Relaxed structures: Fm-3m Au(111) on P21/c La2SiO5(10-1)

20 cells of Au(111) on 2 of La2SiO5(10-1), with [2-1-1] along [101]; the film is strained by +3.2% and −3.9% in the plane and +0.5% along its normal. The learned potential PET-MAD placed the film on the substrate, for up to three pairs of terminations. DFT then relaxed up to 6 Å on each side of the interface, with the rest of the substrate held and the rest of the film rigid, and the same atoms of each slab alone.

The interface (Au100La48O120Si24), relaxed in r2SCAN+rVV10:
292
Lattice="0 9.6815 0 -15.003 0 0 0 0 43.2" pbc="T T F"
O -14.373 5.784 6.651
O -6.872 5.784 6.651
O -11.07 2.327 6.926
O -3.568 2.327 6.926
O -12.238 9.475 7.078
O -4.736 9.475 7.078
O -9.337 4.455 7.203
O -1.836 4.455 7.203
O -8.426 9.468 7.305
O -0.925 9.468 7.305
La -12.299 4.431 7.492
La -4.798 4.431 7.492
La -14.091 8.067 7.572
La -6.589 8.067 7.572
Si -8.015 5.23 7.692
Si -0.514 5.23 7.692
Si -11.896 1.221 7.785
Si -4.394 1.221 7.785
La -8.815 2.09 7.968
La -1.313 2.09 7.968
La -10.267 8.185 7.986
La -2.766 8.185 7.986
O -12.117 6.65 8.272
O -4.616 6.65 8.272
O -13.168 1.996 8.387
O -5.667 1.996 8.387
O -8.43 6.587 8.543
O -0.928 6.587 8.543
O -14.649 4.16 8.598
O -7.147 4.16 8.598
O -10.742 0.769 8.904
O -3.24 0.769 8.904
O -11.782 4.271 9.773
O -4.281 4.271 9.773
O -7.817 0.875 10.073
O -0.315 0.875 10.073
O -14.014 8.155 10.072
O -6.512 8.155 10.072
O -9.388 2.994 10.239
O -1.887 2.994 10.239
O -10.299 7.979 10.329
O -2.798 7.979 10.329
La -13.898 2.954 10.584
La -6.396 2.954 10.584
La -12.196 6.578 10.716
La -4.694 6.578 10.716
Si -10.671 3.73 10.865
Si -3.17 3.73 10.865
Si -14.439 9.488 10.937
Si -6.937 9.488 10.937
La -8.429 6.623 11.075
La -0.928 6.623 11.075
La -10.101 0.577 11.207
La -2.599 0.577 11.207
O -14.035 5.253 11.482
O -6.533 5.253 11.482
O -13.163 0.545 11.568
O -5.661 0.545 11.568
O -10.259 5.077 11.697
O -2.757 5.077 11.697
O -11.533 2.673 11.767
O -4.032 2.673 11.767
O -8.032 8.917 12.026
O -0.531 8.917 12.026
O -14.472 2.815 12.963
O -6.971 2.815 12.963
O -10.972 9.059 13.222
O -3.47 9.059 13.222
O -12.246 6.654 13.292
O -4.744 6.654 13.292
O -9.357 1.493 13.427
O -1.856 1.493 13.427
O -8.45 6.493 13.509
O -0.948 6.493 13.509
La -12.407 1.499 13.797
La -4.905 1.499 13.797
La -14.068 5.102 13.91
La -6.566 5.102 13.91
Si -8.086 2.261 14.043
Si -0.585 2.261 14.043
Si -11.837 8.004 14.13
Si -4.335 8.004 14.13
La -10.317 5.163 14.263
La -2.816 5.163 14.263
La -8.656 8.767 14.376
La -1.155 8.767 14.376
O -12.201 3.772 14.664
O -4.699 3.772 14.664
O -13.108 8.772 14.746
O -5.607 8.772 14.746
O -8.495 3.611 14.882
O -0.994 3.611 14.882
O -14.722 1.207 14.951
O -7.221 1.207 14.951
O -10.722 7.45 15.21
O -3.22 7.45 15.21
O -11.783 1.348 16.147
O -4.281 1.348 16.147
O -7.782 7.592 16.407
O -0.281 7.592 16.407
O -14.009 5.188 16.476
O -6.508 5.188 16.476
O -9.396 0.027 16.612
O -1.895 0.027 16.612
O -10.304 5.026 16.694
O -2.802 5.026 16.694
La -13.848 0.032 16.982
La -6.347 0.032 16.982
La -12.187 3.636 17.095
La -4.686 3.636 17.095
Si -10.668 0.794 17.228
Si -3.166 0.794 17.228
Si -14.418 6.538 17.314
Si -6.917 6.538 17.314
La -8.437 3.696 17.447
La -0.935 3.696 17.447
La -10.098 7.3 17.561
La -2.596 7.3 17.561
O -14.055 2.306 17.848
O -6.553 2.306 17.848
O -13.147 7.306 17.93
O -5.646 7.306 17.93
O -10.259 2.144 18.066
O -2.757 2.144 18.066
O -11.533 9.422 18.136
O -4.032 9.422 18.136
O -8.032 5.984 18.395
O -0.531 5.984 18.395
O -14.472 9.563 19.332
O -6.971 9.563 19.332
O -10.977 6.116 19.608
O -3.473 6.11 19.572
O -12.221 3.708 19.695
O -4.735 3.703 19.666
O -9.353 8.24 19.803
O -1.855 8.251 19.816
O -8.443 3.542 19.887
O -0.94 3.533 19.877
La -12.411 8.223 20.172
La -4.905 8.217 20.155
La -6.559 2.145 20.268
La -14.061 2.169 20.295
Si -8.074 8.989 20.423
Si -0.567 8.993 20.425
Si -11.823 5.064 20.529
Si -4.333 5.064 20.486
La -2.808 2.214 20.631
La -10.3 2.228 20.653
La -8.605 5.844 20.751
La -1.118 5.831 20.765
O -4.681 0.803 21.047
O -12.183 0.832 21.083
O -5.602 5.826 21.108
O -13.098 5.807 21.165
O -8.49 0.64 21.293
O -0.966 0.656 21.291
O -14.687 7.925 21.296
O -7.195 7.905 21.277
O -10.698 4.521 21.611
O -3.21 4.523 21.566
O -11.766 8.04 22.483
O -4.25 8.014 22.474
O -0.309 4.654 22.737
O -6.532 2.216 22.772
O -7.713 4.702 22.76
O -14.011 2.26 22.873
O -9.344 6.75 22.998
O -1.806 6.781 22.973
O -2.872 2.115 23.053
O -10.298 2.161 23.124
La -4.697 0.638 23.425
La -13.777 6.742 23.431
La -6.221 6.775 23.404
La -12.184 0.663 23.458
Si -6.822 3.603 23.594
Si -10.62 7.551 23.564
Si -3.072 7.572 23.553
Si -14.516 3.597 23.688
La -0.91 0.744 23.798
La -8.389 0.767 23.831
La -2.796 4.34 23.881
La -10.044 4.396 23.906
O -5.442 4.299 24.046
O -6.591 9.02 23.969
O -14.04 9.019 24.091
O -2.716 9.003 24.239
O -10.237 8.968 24.283
O -13.296 4.39 24.385
O -11.467 6.463 24.453
O -3.9 6.527 24.5
O -0.703 3.018 24.671
O -7.945 3.116 24.702
Au -13.604 8.917 26.695
Au -12.079 1.658 26.809
Au -3.114 1.653 26.838
Au -13.539 4.105 26.826
Au -12.06 6.528 26.842
Au -0.111 6.511 26.808
Au -7.575 8.9 26.841
Au -6.049 1.597 26.862
Au -7.561 4.037 26.911
Au -4.608 4.024 26.861
Au -9.026 6.462 26.859
Au -6.126 6.489 26.889
Au -3.109 6.488 26.874
Au -10.567 8.912 26.857
Au -4.6 8.901 26.903
Au -1.597 8.931 26.903
Au -9.127 1.611 26.981
Au -0.048 1.646 26.956
Au -10.571 4.043 26.991
Au -1.607 4.094 26.964
Au -13.576 7.207 29.198
Au -10.586 7.191 29.244
Au -12.109 9.602 29.208
Au -10.61 2.342 29.329
Au -7.57 2.344 29.284
Au -4.587 2.346 29.292
Au -1.583 2.35 29.289
Au -13.568 2.371 29.264
Au -12.107 4.8 29.274
Au -9.072 4.775 29.299
Au -6.088 4.768 29.259
Au -3.102 4.773 29.278
Au -0.043 4.778 29.25
Au -7.585 7.202 29.298
Au -4.585 7.192 29.27
Au -1.587 7.178 29.258
Au -9.089 9.593 29.286
Au -6.09 9.61 29.293
Au -3.078 9.613 29.283
Au -0.061 9.599 29.266
Au -13.586 0.683 31.636
Au -10.586 0.683 31.636
Au -7.585 0.683 31.636
Au -4.585 0.683 31.636
Au -1.584 0.683 31.636
Au -12.086 3.103 31.636
Au -9.085 3.103 31.636
Au -6.085 3.103 31.636
Au -3.084 3.103 31.636
Au -0.084 3.103 31.636
Au -13.586 5.523 31.636
Au -10.586 5.523 31.636
Au -7.585 5.523 31.636
Au -4.585 5.523 31.636
Au -1.584 5.523 31.636
Au -12.086 7.944 31.636
Au -9.085 7.944 31.636
Au -6.085 7.944 31.636
Au -3.084 7.944 31.636
Au -0.084 7.944 31.636
Au -12.085 1.476 34.017
Au -9.084 1.476 34.017
Au -6.083 1.476 34.017
Au -3.083 1.476 34.017
Au -0.082 1.476 34.017
Au -13.585 3.896 34.017
Au -10.584 3.896 34.017
Au -7.584 3.896 34.017
Au -4.583 3.896 34.017
Au -1.582 3.896 34.017
Au -12.085 6.316 34.017
Au -9.084 6.316 34.017
Au -6.083 6.316 34.017
Au -3.083 6.316 34.017
Au -0.082 6.316 34.017
Au -13.585 8.737 34.017
Au -10.584 8.737 34.017
Au -7.584 8.737 34.017
Au -4.583 8.737 34.017
Au -1.582 8.737 34.017
Au -13.583 2.268 36.461
Au -10.583 2.268 36.461
Au -7.582 2.268 36.461
Au -4.582 2.268 36.461
Au -1.581 2.268 36.461
Au -12.083 4.688 36.461
Au -9.082 4.688 36.461
Au -6.082 4.688 36.461
Au -3.081 4.688 36.461
Au -0.081 4.688 36.461
Au -13.583 7.109 36.461
Au -10.583 7.109 36.461
Au -7.582 7.109 36.461
Au -4.582 7.109 36.461
Au -1.581 7.109 36.461
Au -12.083 9.529 36.461
Au -9.082 9.529 36.461
Au -6.082 9.529 36.461
Au -3.081 9.529 36.461
Au -0.081 9.529 36.461

The strained slab of Fm-3m Au(111) alone (Au100), relaxed in r2SCAN+rVV10:
100
Lattice="0 9.6815 0 -15.003 0 0 0 0 23.04" pbc="T T F"
Au -12.079 1.643 6.746
Au -9.078 1.643 6.747
Au -6.076 1.642 6.746
Au -3.079 1.643 6.745
Au -0.076 1.642 6.746
Au -13.58 4.063 6.747
Au -10.578 4.063 6.747
Au -7.576 4.062 6.746
Au -4.578 4.064 6.745
Au -1.577 4.062 6.746
Au -12.08 6.483 6.747
Au -9.077 6.483 6.748
Au -6.077 6.484 6.745
Au -3.076 6.483 6.744
Au -0.077 6.483 6.746
Au -13.579 8.903 6.747
Au -10.579 8.903 6.748
Au -7.578 8.904 6.747
Au -4.576 8.902 6.744
Au -1.578 8.905 6.745
Au -13.581 2.381 9.156
Au -10.58 2.381 9.156
Au -7.578 2.381 9.156
Au -4.578 2.383 9.155
Au -1.578 2.381 9.155
Au -12.08 4.801 9.156
Au -9.079 4.801 9.156
Au -6.079 4.802 9.156
Au -3.078 4.801 9.155
Au -0.078 4.802 9.156
Au -13.581 7.222 9.156
Au -10.579 7.222 9.156
Au -7.577 7.223 9.156
Au -4.578 7.221 9.155
Au -1.579 7.222 9.155
Au -12.081 9.643 9.156
Au -9.078 9.642 9.156
Au -6.076 9.643 9.155
Au -3.08 9.642 9.155
Au -0.079 9.642 9.155
Au -13.58 0.712 11.523
Au -10.579 0.712 11.523
Au -7.579 0.712 11.523
Au -4.578 0.712 11.523
Au -1.577 0.712 11.523
Au -12.079 3.132 11.523
Au -9.079 3.132 11.523
Au -6.078 3.132 11.523
Au -3.078 3.132 11.523
Au -0.077 3.132 11.523
Au -13.58 5.553 11.523
Au -10.579 5.553 11.523
Au -7.579 5.553 11.523
Au -4.578 5.553 11.523
Au -1.577 5.553 11.523
Au -12.079 7.973 11.523
Au -9.079 7.973 11.523
Au -6.078 7.973 11.523
Au -3.078 7.973 11.523
Au -0.077 7.973 11.523
Au -12.078 1.505 13.905
Au -9.077 1.505 13.905
Au -6.077 1.505 13.905
Au -3.076 1.505 13.905
Au -0.076 1.505 13.905
Au -13.578 3.925 13.905
Au -10.578 3.925 13.905
Au -7.577 3.925 13.905
Au -4.577 3.925 13.905
Au -1.576 3.925 13.905
Au -12.078 6.346 13.905
Au -9.077 6.346 13.905
Au -6.077 6.346 13.905
Au -3.076 6.346 13.905
Au -0.076 6.346 13.905
Au -13.578 8.766 13.905
Au -10.578 8.766 13.905
Au -7.577 8.766 13.905
Au -4.577 8.766 13.905
Au -1.576 8.766 13.905
Au -13.577 2.297 16.348
Au -10.576 2.297 16.348
Au -7.576 2.297 16.348
Au -4.575 2.297 16.348
Au -1.575 2.297 16.348
Au -12.077 4.718 16.348
Au -9.076 4.718 16.348
Au -6.075 4.718 16.348
Au -3.075 4.718 16.348
Au -0.074 4.718 16.348
Au -13.577 7.138 16.348
Au -10.576 7.138 16.348
Au -7.576 7.138 16.348
Au -4.575 7.138 16.348
Au -1.575 7.138 16.348
Au -12.077 9.559 16.348
Au -9.076 9.559 16.348
Au -6.075 9.559 16.348
Au -3.075 9.559 16.348
Au -0.074 9.559 16.348
